Relaxed structures from a DFT study of these cases:
- a 2-atom Ir cluster on Rh(111)
- a single Ir adatom on Rh(111)
- a 3-atom Ir cluster on Rh(111)
- a 4-atom Ir cluster on Rh(111)
- a 5-atom Ir cluster on Rh(111)
- a 6-atom Ir cluster on Rh(111)

They can include metastable forms and reference structures, such as a clean host or a free molecule. Learned potentials proposed many of the starting structures, and made any amorphous part.

A slab (Ir5Rh64), relaxed in PBEsol with the first 32 atoms held:
69
Lattice="10.692 0 0 5.346 9.2596 0 0 0 25.047" pbc="T T F"
Rh 1.336 0.772 1.996
Rh 4.01 0.772 1.996
Rh 6.682 0.772 1.996
Rh 9.356 0.772 1.996
Rh 2.673 3.087 1.996
Rh 5.346 3.087 1.996
Rh 8.019 3.087 1.996
Rh 10.692 3.087 1.996
Rh 4.01 5.401 1.996
Rh 6.682 5.401 1.996
Rh 9.356 5.401 1.996
Rh 12.028 5.401 1.996
Rh 5.346 7.716 1.996
Rh 8.019 7.716 1.996
Rh 10.692 7.716 1.996
Rh 13.365 7.716 1.996
Rh 2.673 1.543 4.178
Rh 5.346 1.543 4.178
Rh 8.019 1.543 4.178
Rh 10.692 1.543 4.178
Rh 4.01 3.858 4.178
Rh 6.682 3.858 4.178
Rh 9.356 3.858 4.178
Rh 12.028 3.858 4.178
Rh 5.346 6.173 4.178
Rh 8.019 6.173 4.178
Rh 10.692 6.173 4.178
Rh 13.365 6.173 4.178
Rh 6.682 8.488 4.178
Rh 9.356 8.488 4.178
Rh 12.028 8.488 4.178
Rh 14.702 8.488 4.178
Rh 5.347 0 6.339
Rh 8.014 0.001 6.327
Rh 1.342 2.313 6.345
Rh 4.013 2.316 6.329
Rh 9.35 2.317 6.327
Rh 5.346 4.629 6.334
Rh 8.016 4.632 6.338
Rh 10.689 4.635 6.328
Rh 13.365 4.634 6.33
Rh 4.01 6.945 6.345
Rh 6.683 6.946 6.334
Rh 12.025 6.949 6.327
Rh 8.021 9.258 6.329
Rh 16.035 9.258 6.331
Rh 6.678 2.307 6.352
Rh 9.361 6.954 6.352
Rh 4.004 0.778 8.407
Rh 1.257 0.812 8.513
Rh 9.333 0.773 8.483
Rh 2.599 3.138 8.511
Rh 5.411 3.127 8.508
Rh 8.036 3.093 8.493
Rh 10.668 3.102 8.481
Rh 6.684 5.403 8.497
Rh 9.36 5.385 8.494
Rh 12.018 5.424 8.486
Rh 8.018 7.643 8.508
Rh 13.377 7.712 8.481
Rh 6.727 0.755 8.577
Rh 4.007 5.403 8.567
Rh 5.345 7.72 8.567
Rh 10.729 7.689 8.576
Ir 2.695 1.531 10.543
Ir 5.278 1.492 10.511
Ir 4.021 3.677 10.541
Ir 6.846 8.569 10.542
Ir 9.366 8.574 10.512

A slab (Ir5Rh64), relaxed in PBEsol with the first 32 atoms held:
69
Lattice="10.692 0 0 5.346 9.2596 0 0 0 25.047" pbc="T T F"
Rh 1.336 0.772 1.996
Rh 4.01 0.772 1.996
Rh 6.682 0.772 1.996
Rh 9.356 0.772 1.996
Rh 2.673 3.087 1.996
Rh 5.346 3.087 1.996
Rh 8.019 3.087 1.996
Rh 10.692 3.087 1.996
Rh 4.01 5.401 1.996
Rh 6.682 5.401 1.996
Rh 9.356 5.401 1.996
Rh 12.028 5.401 1.996
Rh 5.346 7.716 1.996
Rh 8.019 7.716 1.996
Rh 10.692 7.716 1.996
Rh 13.365 7.716 1.996
Rh 2.673 1.543 4.178
Rh 5.346 1.543 4.178
Rh 8.019 1.543 4.178
Rh 10.692 1.543 4.178
Rh 4.01 3.858 4.178
Rh 6.682 3.858 4.178
Rh 9.356 3.858 4.178
Rh 12.028 3.858 4.178
Rh 5.346 6.173 4.178
Rh 8.019 6.173 4.178
Rh 10.692 6.173 4.178
Rh 13.365 6.173 4.178
Rh 6.682 8.488 4.178
Rh 9.356 8.488 4.178
Rh 12.028 8.488 4.178
Rh 14.702 8.488 4.178
Rh 2.673 0 6.325
Rh 4.009 2.319 6.327
Rh 6.675 2.311 6.328
Rh 9.358 2.314 6.328
Rh 12.021 2.321 6.333
Rh 2.679 4.636 6.34
Rh 5.345 4.631 6.337
Rh 8.019 4.632 6.328
Rh 6.677 6.941 6.329
Rh 9.357 6.935 6.333
Rh 12.037 6.947 6.34
Rh 10.695 9.257 6.327
Rh 13.366 9.258 6.337
Rh 16.032 9.257 6.329
Rh 10.692 4.63 6.355
Rh 14.699 6.943 6.355
Rh 8.018 3.086 8.395
Rh 6.618 0.714 8.494
Rh 9.429 0.732 8.489
Rh 1.358 0.771 8.484
Rh 3.986 0.758 8.479
Rh 2.657 3.086 8.49
Rh 5.264 3.059 8.494
Rh 12.053 5.416 8.502
Rh 6.684 5.485 8.489
Rh 5.366 7.728 8.493
Rh 8.03 7.735 8.483
Rh 10.683 7.702 8.49
Rh 10.757 3.115 8.567
Rh 3.993 5.41 8.602
Rh 9.412 5.444 8.567
Rh 13.365 7.698 8.602
Ir 8.046 0.199 10.522
Ir 6.712 2.332 10.502
Ir 9.301 2.379 10.495
Ir 5.532 4.553 10.522
Ir 8.048 4.55 10.495

A slab (Ir5Rh64), relaxed in PBEsol with the first 32 atoms held:
69
Lattice="10.692 0 0 5.346 9.2596 0 0 0 25.047" pbc="T T F"
Rh 1.336 0.772 1.996
Rh 4.01 0.772 1.996
Rh 6.682 0.772 1.996
Rh 9.356 0.772 1.996
Rh 2.673 3.087 1.996
Rh 5.346 3.087 1.996
Rh 8.019 3.087 1.996
Rh 10.692 3.087 1.996
Rh 4.01 5.401 1.996
Rh 6.682 5.401 1.996
Rh 9.356 5.401 1.996
Rh 12.028 5.401 1.996
Rh 5.346 7.716 1.996
Rh 8.019 7.716 1.996
Rh 10.692 7.716 1.996
Rh 13.365 7.716 1.996
Rh 2.673 1.543 4.178
Rh 5.346 1.543 4.178
Rh 8.019 1.543 4.178
Rh 10.692 1.543 4.178
Rh 4.01 3.858 4.178
Rh 6.682 3.858 4.178
Rh 9.356 3.858 4.178
Rh 12.028 3.858 4.178
Rh 5.346 6.173 4.178
Rh 8.019 6.173 4.178
Rh 10.692 6.173 4.178
Rh 13.365 6.173 4.178
Rh 6.682 8.488 4.178
Rh 9.356 8.488 4.178
Rh 12.028 8.488 4.178
Rh 14.702 8.488 4.178
Rh 2.67 0.002 6.279
Rh 8.015 0.002 6.34
Rh 4.003 2.337 6.31
Rh 9.353 2.317 6.339
Rh 5.357 4.624 6.328
Rh 10.689 4.633 6.34
Rh 13.358 4.636 6.333
Rh 6.66 6.939 6.311
Rh 9.363 6.937 6.319
Rh 12.029 6.945 6.339
Rh 14.693 6.948 6.333
Rh 10.703 9.258 6.319
Rh 6.681 2.306 6.362
Rh 12.026 2.325 6.354
Rh 8.027 4.637 6.362
Rh 16.029 9.258 6.354
Rh 4.007 0.803 8.33
Rh 7.991 7.705 8.33
Rh 1.303 0.792 8.509
Rh 9.325 0.784 8.5
Rh 5.349 3.109 8.502
Rh 8.017 3.089 8.498
Rh 10.667 3.109 8.501
Rh 4.021 5.397 8.478
Rh 6.666 5.389 8.502
Rh 12.058 5.375 8.49
Rh 10.755 7.681 8.515
Rh 13.403 7.705 8.489
Rh 6.696 0.774 8.63
Rh 2.664 3.087 8.633
Rh 9.361 5.39 8.63
Rh 5.342 7.726 8.633
Ir 5.029 0.082 10.485
Ir 2.861 1.337 10.523
Ir 9.127 7.18 10.485
Ir 6.956 8.43 10.523
Ir 8.694 8.871 12.319

A slab (Ir5Rh64, net moment 1.9 μB), relaxed in r2SCAN+rVV10 with the first 32 atoms held:
69
Lattice="10.7147 0 0 5.3573 9.2792 0 0 0 25.1" pbc="T T F"
Rh 1.339 0.774 2
Rh 4.019 0.774 2
Rh 6.696 0.774 2
Rh 9.376 0.774 2
Rh 2.679 3.093 2
Rh 5.357 3.093 2
Rh 8.036 3.093 2
Rh 10.715 3.093 2
Rh 4.019 5.412 2
Rh 6.696 5.412 2
Rh 9.376 5.412 2
Rh 12.054 5.412 2
Rh 5.357 7.732 2
Rh 8.036 7.732 2
Rh 10.715 7.732 2
Rh 13.393 7.732 2
Rh 2.679 1.546 4.187
Rh 5.357 1.546 4.187
Rh 8.036 1.546 4.187
Rh 10.715 1.546 4.187
Rh 4.019 3.866 4.187
Rh 6.696 3.866 4.187
Rh 9.376 3.866 4.187
Rh 12.054 3.866 4.187
Rh 5.357 6.186 4.187
Rh 8.036 6.186 4.187
Rh 10.715 6.186 4.187
Rh 13.393 6.186 4.187
Rh 6.696 8.506 4.187
Rh 9.376 8.506 4.187
Rh 12.054 8.506 4.187
Rh 14.733 8.506 4.187
Rh 2.679 -0.001 6.337
Rh 5.356 0.001 6.341
Rh 8.03 0.001 6.344
Rh 4.019 2.319 6.337
Rh 9.369 2.32 6.344
Rh 2.679 4.641 6.346
Rh 5.356 4.64 6.347
Rh 10.711 4.644 6.344
Rh 6.695 6.96 6.347
Rh 12.05 6.963 6.344
Rh 16.07 9.278 6.347
Rh 1.349 2.314 6.368
Rh 6.686 2.31 6.368
Rh 8.03 4.643 6.358
Rh 9.378 6.973 6.368
Rh 14.729 6.961 6.363
Rh 4.023 0.77 8.424
Rh 1.258 0.81 8.543
Rh 9.346 0.773 8.514
Rh 2.606 3.144 8.544
Rh 5.418 3.137 8.537
Rh 8.052 3.099 8.52
Rh 10.688 3.108 8.507
Rh 6.692 5.415 8.528
Rh 9.377 5.396 8.52
Rh 12.039 5.437 8.513
Rh 8.028 7.657 8.537
Rh 13.396 7.731 8.509
Rh 6.737 0.762 8.599
Rh 4.013 5.42 8.593
Rh 5.348 7.733 8.593
Rh 10.744 7.702 8.599
Ir 2.711 1.528 10.585
Ir 5.284 1.502 10.56
Ir 4.03 3.701 10.566
Ir 6.846 8.578 10.566
Ir 9.378 8.591 10.56

A slab (Ir5Rh64, net moment 2.5 μB), relaxed in RPBE with the first 32 atoms held:
69
Lattice="10.9002 0 0 5.4501 9.4399 0 0 0 25.5347" pbc="T T F"
Rh 1.362 0.787 2.035
Rh 4.088 0.787 2.035
Rh 6.812 0.787 2.035
Rh 9.538 0.787 2.035
Rh 2.725 3.147 2.035
Rh 5.45 3.147 2.035
Rh 8.175 3.147 2.035
Rh 10.9 3.147 2.035
Rh 4.088 5.506 2.035
Rh 6.812 5.506 2.035
Rh 9.538 5.506 2.035
Rh 12.262 5.506 2.035
Rh 5.45 7.866 2.035
Rh 8.175 7.866 2.035
Rh 10.9 7.866 2.035
Rh 13.625 7.866 2.035
Rh 2.725 1.573 4.259
Rh 5.45 1.573 4.259
Rh 8.175 1.573 4.259
Rh 10.9 1.573 4.259
Rh 4.088 3.933 4.259
Rh 6.812 3.933 4.259
Rh 9.538 3.933 4.259
Rh 12.262 3.933 4.259
Rh 5.45 6.293 4.259
Rh 8.175 6.293 4.259
Rh 10.9 6.293 4.259
Rh 13.625 6.293 4.259
Rh 6.812 8.653 4.259
Rh 9.538 8.653 4.259
Rh 12.262 8.653 4.259
Rh 14.988 8.653 4.259
Rh 8.168 0.001 6.445
Rh 4.09 2.359 6.448
Rh 9.531 2.361 6.443
Rh 10.896 4.725 6.443
Rh 13.625 4.722 6.45
Rh 12.258 7.085 6.445
Rh 8.177 9.438 6.448
Rh 5.45 0 6.458
Rh 1.369 2.356 6.468
Rh 6.804 2.351 6.473
Rh 5.448 4.718 6.454
Rh 8.17 4.722 6.454
Rh 4.088 7.08 6.467
Rh 6.813 7.082 6.454
Rh 9.541 7.092 6.473
Rh 16.348 9.439 6.45
Rh 4.078 0.792 8.564
Rh 9.509 0.787 8.642
Rh 10.871 3.163 8.64
Rh 12.248 5.531 8.641
Rh 13.634 7.862 8.641
Rh 1.275 0.827 8.682
Rh 2.646 3.202 8.682
Rh 5.515 3.19 8.678
Rh 8.192 3.155 8.652
Rh 4.083 5.506 8.739
Rh 6.812 5.507 8.654
Rh 9.539 5.487 8.652
Rh 8.169 7.788 8.678
Rh 10.934 7.837 8.75
Rh 5.448 7.871 8.739
Rh 6.855 0.772 8.75
Ir 5.372 1.515 10.71
Ir 2.755 1.556 10.74
Ir 9.549 8.749 10.71
Ir 4.096 3.727 10.752
Ir 6.996 8.749 10.752

A slab (Ir5Rh64, net moment 3.9 μB), relaxed in r2SCAN+rVV10 with the first 32 atoms held:
69
Lattice="10.7147 0 0 5.3573 9.2792 0 0 0 25.1" pbc="T T F"
Rh 1.339 0.774 2
Rh 4.019 0.774 2
Rh 6.696 0.774 2
Rh 9.376 0.774 2
Rh 2.679 3.093 2
Rh 5.357 3.093 2
Rh 8.036 3.093 2
Rh 10.715 3.093 2
Rh 4.019 5.412 2
Rh 6.696 5.412 2
Rh 9.376 5.412 2
Rh 12.054 5.412 2
Rh 5.357 7.732 2
Rh 8.036 7.732 2
Rh 10.715 7.732 2
Rh 13.393 7.732 2
Rh 2.679 1.546 4.187
Rh 5.357 1.546 4.187
Rh 8.036 1.546 4.187
Rh 10.715 1.546 4.187
Rh 4.019 3.866 4.187
Rh 6.696 3.866 4.187
Rh 9.376 3.866 4.187
Rh 12.054 3.866 4.187
Rh 5.357 6.186 4.187
Rh 8.036 6.186 4.187
Rh 10.715 6.186 4.187
Rh 13.393 6.186 4.187
Rh 6.696 8.506 4.187
Rh 9.376 8.506 4.187
Rh 12.054 8.506 4.187
Rh 14.733 8.506 4.187
Rh 2.675 0.002 6.292
Rh 4.011 2.344 6.324
Rh 5.367 4.634 6.349
Rh 13.385 4.647 6.35
Rh 6.672 6.953 6.324
Rh 9.381 6.95 6.333
Rh 14.721 6.962 6.35
Rh 10.725 9.278 6.333
Rh 8.033 0.002 6.355
Rh 6.694 2.311 6.379
Rh 9.371 2.322 6.36
Rh 12.05 2.328 6.37
Rh 8.042 4.646 6.379
Rh 10.711 4.641 6.355
Rh 12.054 6.959 6.359
Rh 16.062 9.278 6.37
Rh 4.014 0.805 8.351
Rh 8.006 7.719 8.351
Rh 1.301 0.795 8.531
Rh 9.343 0.784 8.531
Rh 5.358 3.115 8.528
Rh 8.032 3.095 8.529
Rh 10.689 3.115 8.531
Rh 4.025 5.408 8.511
Rh 6.678 5.401 8.528
Rh 12.079 5.387 8.518
Rh 10.777 7.696 8.536
Rh 13.428 7.723 8.518
Rh 6.709 0.779 8.653
Rh 2.667 3.096 8.657
Rh 9.377 5.399 8.653
Rh 5.349 7.74 8.657
Ir 5.038 0.08 10.515
Ir 9.146 7.195 10.514
Ir 2.868 1.338 10.552
Ir 6.972 8.445 10.552
Ir 8.712 8.888 12.351

A slab (Ir5Rh64), relaxed in RPBE with the first 32 atoms held:
69
Lattice="10.9002 0 0 5.4501 9.4399 0 0 0 25.5347" pbc="T T F"
Rh 1.362 0.787 2.035
Rh 4.088 0.787 2.035
Rh 6.812 0.787 2.035
Rh 9.538 0.787 2.035
Rh 2.725 3.147 2.035
Rh 5.45 3.147 2.035
Rh 8.175 3.147 2.035
Rh 10.9 3.147 2.035
Rh 4.088 5.506 2.035
Rh 6.812 5.506 2.035
Rh 9.538 5.506 2.035
Rh 12.262 5.506 2.035
Rh 5.45 7.866 2.035
Rh 8.175 7.866 2.035
Rh 10.9 7.866 2.035
Rh 13.625 7.866 2.035
Rh 2.725 1.573 4.259
Rh 5.45 1.573 4.259
Rh 8.175 1.573 4.259
Rh 10.9 1.573 4.259
Rh 4.088 3.933 4.259
Rh 6.812 3.933 4.259
Rh 9.538 3.933 4.259
Rh 12.262 3.933 4.259
Rh 5.45 6.293 4.259
Rh 8.175 6.293 4.259
Rh 10.9 6.293 4.259
Rh 13.625 6.293 4.259
Rh 6.812 8.653 4.259
Rh 9.538 8.653 4.259
Rh 12.262 8.653 4.259
Rh 14.988 8.653 4.259
Rh 2.722 0.001 6.398
Rh 4.08 2.382 6.429
Rh 5.46 4.714 6.444
Rh 6.79 7.075 6.429
Rh 9.543 7.072 6.439
Rh 10.909 9.439 6.439
Rh 8.17 0.002 6.458
Rh 6.811 2.349 6.481
Rh 9.535 2.361 6.457
Rh 12.26 2.368 6.474
Rh 8.183 4.727 6.48
Rh 10.896 4.723 6.458
Rh 13.617 4.726 6.452
Rh 12.262 7.08 6.458
Rh 14.978 7.084 6.452
Rh 16.342 9.438 6.475
Rh 4.085 0.821 8.49
Rh 8.144 7.852 8.49
Rh 4.098 5.501 8.64
Rh 12.293 5.478 8.649
Rh 13.665 7.855 8.649
Rh 1.325 0.808 8.674
Rh 9.502 0.8 8.661
Rh 8.172 3.148 8.661
Rh 5.454 3.172 8.658
Rh 10.871 3.171 8.661
Rh 6.793 5.491 8.658
Rh 10.966 7.829 8.682
Rh 6.821 0.788 8.806
Rh 2.714 3.143 8.812
Rh 9.541 5.499 8.806
Rh 5.447 7.878 8.811
Ir 5.116 0.079 10.683
Ir 2.918 1.352 10.722
Ir 9.302 7.329 10.683
Ir 7.1 8.596 10.722
Ir 8.863 9.042 12.548

A slab (Ir6Rh64), relaxed in PBEsol with the first 32 atoms held:
70
Lattice="10.692 0 0 5.346 9.2596 0 0 0 25.047" pbc="T T F"
Rh 1.336 0.772 1.996
Rh 4.01 0.772 1.996
Rh 6.682 0.772 1.996
Rh 9.356 0.772 1.996
Rh 2.673 3.087 1.996
Rh 5.346 3.087 1.996
Rh 8.019 3.087 1.996
Rh 10.692 3.087 1.996
Rh 4.01 5.401 1.996
Rh 6.682 5.401 1.996
Rh 9.356 5.401 1.996
Rh 12.028 5.401 1.996
Rh 5.346 7.716 1.996
Rh 8.019 7.716 1.996
Rh 10.692 7.716 1.996
Rh 13.365 7.716 1.996
Rh 2.673 1.543 4.178
Rh 5.346 1.543 4.178
Rh 8.019 1.543 4.178
Rh 10.692 1.543 4.178
Rh 4.01 3.858 4.178
Rh 6.682 3.858 4.178
Rh 9.356 3.858 4.178
Rh 12.028 3.858 4.178
Rh 5.346 6.173 4.178
Rh 8.019 6.173 4.178
Rh 10.692 6.173 4.178
Rh 13.365 6.173 4.178
Rh 6.682 8.488 4.178
Rh 9.356 8.488 4.178
Rh 12.028 8.488 4.178
Rh 14.702 8.488 4.178
Rh 2.67 0.001 6.332
Rh 5.346 0.006 6.348
Rh 8.022 0.001 6.332
Rh 1.336 2.312 6.332
Rh 4.011 2.316 6.335
Rh 6.681 2.316 6.335
Rh 9.356 2.312 6.332
Rh 2.679 4.627 6.348
Rh 5.346 4.628 6.335
Rh 8.013 4.626 6.348
Rh 10.692 4.626 6.327
Rh 4.012 6.946 6.332
Rh 6.68 6.946 6.332
Rh 9.352 6.947 6.327
Rh 12.032 6.947 6.327
Rh 0 0 6.36
Rh 5.346 3.087 8.422
Rh 4.005 0.698 8.523
Rh 6.686 0.698 8.523
Rh 2.607 3.12 8.522
Rh 8.085 3.12 8.523
Rh 10.692 3.087 8.493
Rh 3.948 5.441 8.523
Rh 6.744 5.442 8.523
Rh 9.377 5.414 8.483
Rh 12.007 5.413 8.483
Rh 8.019 7.716 8.493
Rh 10.692 7.692 8.483
Rh 13.365 7.716 8.493
Rh 1.339 0.773 8.568
Rh 9.353 0.773 8.568
Rh 5.346 7.713 8.568
Ir 2.832 1.635 10.569
Ir 5.346 1.589 10.556
Ir 7.86 1.635 10.569
Ir 4.049 3.835 10.556
Ir 6.642 3.835 10.556
Ir 5.346 5.989 10.569

A slab (Ir6Rh64), relaxed in PBEsol with the first 32 atoms held:
70
Lattice="10.692 0 0 5.346 9.2596 0 0 0 25.047" pbc="T T F"
Rh 1.336 0.772 1.996
Rh 4.01 0.772 1.996
Rh 6.682 0.772 1.996
Rh 9.356 0.772 1.996
Rh 2.673 3.087 1.996
Rh 5.346 3.087 1.996
Rh 8.019 3.087 1.996
Rh 10.692 3.087 1.996
Rh 4.01 5.401 1.996
Rh 6.682 5.401 1.996
Rh 9.356 5.401 1.996
Rh 12.028 5.401 1.996
Rh 5.346 7.716 1.996
Rh 8.019 7.716 1.996
Rh 10.692 7.716 1.996
Rh 13.365 7.716 1.996
Rh 2.673 1.543 4.178
Rh 5.346 1.543 4.178
Rh 8.019 1.543 4.178
Rh 10.692 1.543 4.178
Rh 4.01 3.858 4.178
Rh 6.682 3.858 4.178
Rh 9.356 3.858 4.178
Rh 12.028 3.858 4.178
Rh 5.346 6.173 4.178
Rh 8.019 6.173 4.178
Rh 10.692 6.173 4.178
Rh 13.365 6.173 4.178
Rh 6.682 8.488 4.178
Rh 9.356 8.488 4.178
Rh 12.028 8.488 4.178
Rh 14.702 8.488 4.178
Rh 1.346 2.312 6.329
Rh 4.01 2.311 6.337
Rh 6.673 2.312 6.329
Rh 9.356 2.315 6.321
Rh 2.672 4.629 6.33
Rh 5.347 4.629 6.33
Rh 8.017 4.639 6.328
Rh 10.694 4.639 6.329
Rh 4.01 6.946 6.33
Rh 6.686 6.947 6.337
Rh 12.025 6.947 6.337
Rh 5.353 9.253 6.329
Rh 13.358 9.253 6.329
Rh 9.355 6.951 6.355
Rh 8.025 9.256 6.356
Rh 10.686 9.256 6.356
Rh 4.01 5.402 8.405
Rh 1.327 0.778 8.497
Rh 6.692 0.778 8.497
Rh 9.356 0.794 8.476
Rh 2.615 3.033 8.506
Rh 5.405 3.033 8.505
Rh 8.039 3.075 8.476
Rh 10.673 3.075 8.475
Rh 6.76 5.378 8.504
Rh 9.356 5.389 8.496
Rh 11.952 5.379 8.506
Rh 5.364 7.795 8.503
Rh 13.347 7.795 8.504
Rh 4.009 0.753 8.604
Rh 8.036 7.725 8.598
Rh 10.674 7.726 8.6
Ir 2.71 4.653 10.525
Ir 5.314 4.654 10.524
Ir 4.012 6.908 10.525
Ir 4.012 2.52 10.56
Ir 6.513 6.848 10.556
Ir 12.204 6.847 10.559

A slab (Ir6Rh64), relaxed in PBEsol with the first 32 atoms held:
70
Lattice="10.692 0 0 5.346 9.2596 0 0 0 25.047" pbc="T T F"
Rh 1.336 0.772 1.996
Rh 4.01 0.772 1.996
Rh 6.682 0.772 1.996
Rh 9.356 0.772 1.996
Rh 2.673 3.087 1.996
Rh 5.346 3.087 1.996
Rh 8.019 3.087 1.996
Rh 10.692 3.087 1.996
Rh 4.01 5.401 1.996
Rh 6.682 5.401 1.996
Rh 9.356 5.401 1.996
Rh 12.028 5.401 1.996
Rh 5.346 7.716 1.996
Rh 8.019 7.716 1.996
Rh 10.692 7.716 1.996
Rh 13.365 7.716 1.996
Rh 2.673 1.543 4.178
Rh 5.346 1.543 4.178
Rh 8.019 1.543 4.178
Rh 10.692 1.543 4.178
Rh 4.01 3.858 4.178
Rh 6.682 3.858 4.178
Rh 9.356 3.858 4.178
Rh 12.028 3.858 4.178
Rh 5.346 6.173 4.178
Rh 8.019 6.173 4.178
Rh 10.692 6.173 4.178
Rh 13.365 6.173 4.178
Rh 6.682 8.488 4.178
Rh 9.356 8.488 4.178
Rh 12.028 8.488 4.178
Rh 14.702 8.488 4.178
Rh 5.346 0 6.304
Rh 4.007 2.33 6.317
Rh 9.353 2.314 6.343
Rh 12.027 2.322 6.348
Rh 5.341 4.624 6.33
Rh 10.698 4.624 6.348
Rh 6.656 6.929 6.32
Rh 9.339 6.938 6.304
Rh 12.041 6.935 6.317
Rh 14.694 6.944 6.33
Rh 8.005 9.248 6.304
Rh 6.677 2.309 6.353
Rh 2.673 4.63 6.359
Rh 8.009 4.632 6.36
Rh 5.343 9.25 6.36
Rh 13.357 9.257 6.353
Rh 4.001 0.82 8.364
Rh 8.018 7.716 8.405
Rh 10.73 7.685 8.364
Rh 1.311 0.816 8.538
Rh 9.326 0.779 8.504
Rh 5.35 3.124 8.501
Rh 8.011 3.057 8.504
Rh 10.685 3.082 8.504
Rh 4.016 5.405 8.491
Rh 9.381 5.357 8.538
Rh 13.4 7.701 8.501
Rh 6.7 0.781 8.61
Rh 2.668 3.091 8.631
Rh 6.675 5.368 8.61
Rh 12.03 5.395 8.631
Rh 5.314 7.726 8.61
Ir 10.378 9.078 10.401
Ir 8.076 6.296 10.493
Ir 6.818 8.475 10.493
Ir 2.961 1.23 10.587
Ir 10.564 6.579 10.587
Ir 8.783 8.157 12.013

A slab (Ir6Rh64), relaxed in PBEsol with the first 32 atoms held:
70
Lattice="10.692 0 0 5.346 9.2596 0 0 0 25.047" pbc="T T F"
Rh 1.336 0.772 1.996
Rh 4.01 0.772 1.996
Rh 6.682 0.772 1.996
Rh 9.356 0.772 1.996
Rh 2.673 3.087 1.996
Rh 5.346 3.087 1.996
Rh 8.019 3.087 1.996
Rh 10.692 3.087 1.996
Rh 4.01 5.401 1.996
Rh 6.682 5.401 1.996
Rh 9.356 5.401 1.996
Rh 12.028 5.401 1.996
Rh 5.346 7.716 1.996
Rh 8.019 7.716 1.996
Rh 10.692 7.716 1.996
Rh 13.365 7.716 1.996
Rh 2.673 1.543 4.178
Rh 5.346 1.543 4.178
Rh 8.019 1.543 4.178
Rh 10.692 1.543 4.178
Rh 4.01 3.858 4.178
Rh 6.682 3.858 4.178
Rh 9.356 3.858 4.178
Rh 12.028 3.858 4.178
Rh 5.346 6.173 4.178
Rh 8.019 6.173 4.178
Rh 10.692 6.173 4.178
Rh 13.365 6.173 4.178
Rh 6.682 8.488 4.178
Rh 9.356 8.488 4.178
Rh 12.028 8.488 4.178
Rh 14.702 8.488 4.178
Rh 2.673 0 6.294
Rh 8.012 0.01 6.338
Rh 4.01 2.321 6.325
Rh 12.019 2.332 6.314
Rh 5.351 4.619 6.339
Rh 13.361 4.627 6.343
Rh 6.67 6.936 6.323
Rh 9.366 6.927 6.314
Rh 12.024 6.942 6.343
Rh 14.696 6.941 6.331
Rh 10.698 9.257 6.326
Rh 16.024 9.253 6.323
Rh 6.674 2.31 6.379
Rh 9.36 2.324 6.359
Rh 8.029 4.629 6.359
Rh 10.689 4.628 6.365
Rh 1.304 0.763 8.38
Rh 3.993 0.762 8.391
Rh 7.995 7.693 8.38
Rh 9.339 0.776 8.505
Rh 8.038 3.097 8.517
Rh 2.64 3.175 8.515
Rh 4.035 5.441 8.493
Rh 6.678 5.385 8.505
Rh 12.059 5.419 8.498
Rh 10.753 7.643 8.515
Rh 13.412 7.719 8.493
Rh 6.749 0.783 8.599
Rh 5.389 3.137 8.6
Rh 10.684 3.094 8.64
Rh 9.358 5.391 8.64
Rh 5.356 7.722 8.62
Ir 5.205 0.002 10.437
Ir 3.94 2.19 10.437
Ir 7.035 8.692 10.471
Ir 1.463 1.931 10.561
Ir 9.087 7.247 10.561
Ir 3.323 0.374 12.022

A slab (Ir6Rh64, net moment 1.8 μB), relaxed in r2SCAN+rVV10 with the first 32 atoms held:
70
Lattice="10.7147 0 0 5.3573 9.2792 0 0 0 25.1" pbc="T T F"
Rh 1.339 0.774 2
Rh 4.019 0.774 2
Rh 6.696 0.774 2
Rh 9.376 0.774 2
Rh 2.679 3.093 2
Rh 5.357 3.093 2
Rh 8.036 3.093 2
Rh 10.715 3.093 2
Rh 4.019 5.412 2
Rh 6.696 5.412 2
Rh 9.376 5.412 2
Rh 12.054 5.412 2
Rh 5.357 7.732 2
Rh 8.036 7.732 2
Rh 10.715 7.732 2
Rh 13.393 7.732 2
Rh 2.679 1.546 4.187
Rh 5.357 1.546 4.187
Rh 8.036 1.546 4.187
Rh 10.715 1.546 4.187
Rh 4.019 3.866 4.187
Rh 6.696 3.866 4.187
Rh 9.376 3.866 4.187
Rh 12.054 3.866 4.187
Rh 5.357 6.186 4.187
Rh 8.036 6.186 4.187
Rh 10.715 6.186 4.187
Rh 13.393 6.186 4.187
Rh 6.696 8.506 4.187
Rh 9.376 8.506 4.187
Rh 12.054 8.506 4.187
Rh 14.733 8.506 4.187
Rh 2.677 0.001 6.346
Rh 8.038 0.001 6.346
Rh 1.34 2.317 6.346
Rh 4.02 2.321 6.342
Rh 6.694 2.321 6.342
Rh 9.375 2.317 6.346
Rh 5.357 4.637 6.342
Rh 10.715 4.635 6.345
Rh 4.02 6.96 6.346
Rh 6.695 6.96 6.346
Rh 9.372 6.961 6.345
Rh 12.057 6.961 6.345
Rh 0 0 6.375
Rh 5.357 0.013 6.369
Rh 2.69 4.633 6.369
Rh 8.025 4.633 6.369
Rh 5.357 3.093 8.432
Rh 10.715 3.092 8.522
Rh 9.397 5.425 8.511
Rh 12.032 5.425 8.511
Rh 8.035 7.733 8.522
Rh 10.715 7.707 8.511
Rh 13.394 7.733 8.522
Rh 4.01 0.699 8.553
Rh 6.705 0.699 8.553
Rh 1.338 0.772 8.589
Rh 9.376 0.772 8.59
Rh 2.61 3.123 8.553
Rh 8.104 3.123 8.553
Rh 3.958 5.457 8.553
Rh 6.757 5.457 8.553
Rh 5.357 7.734 8.589
Ir 2.822 1.629 10.591
Ir 5.357 1.605 10.595
Ir 7.893 1.629 10.591
Ir 4.069 3.837 10.595
Ir 6.646 3.837 10.594
Ir 5.357 6.021 10.591
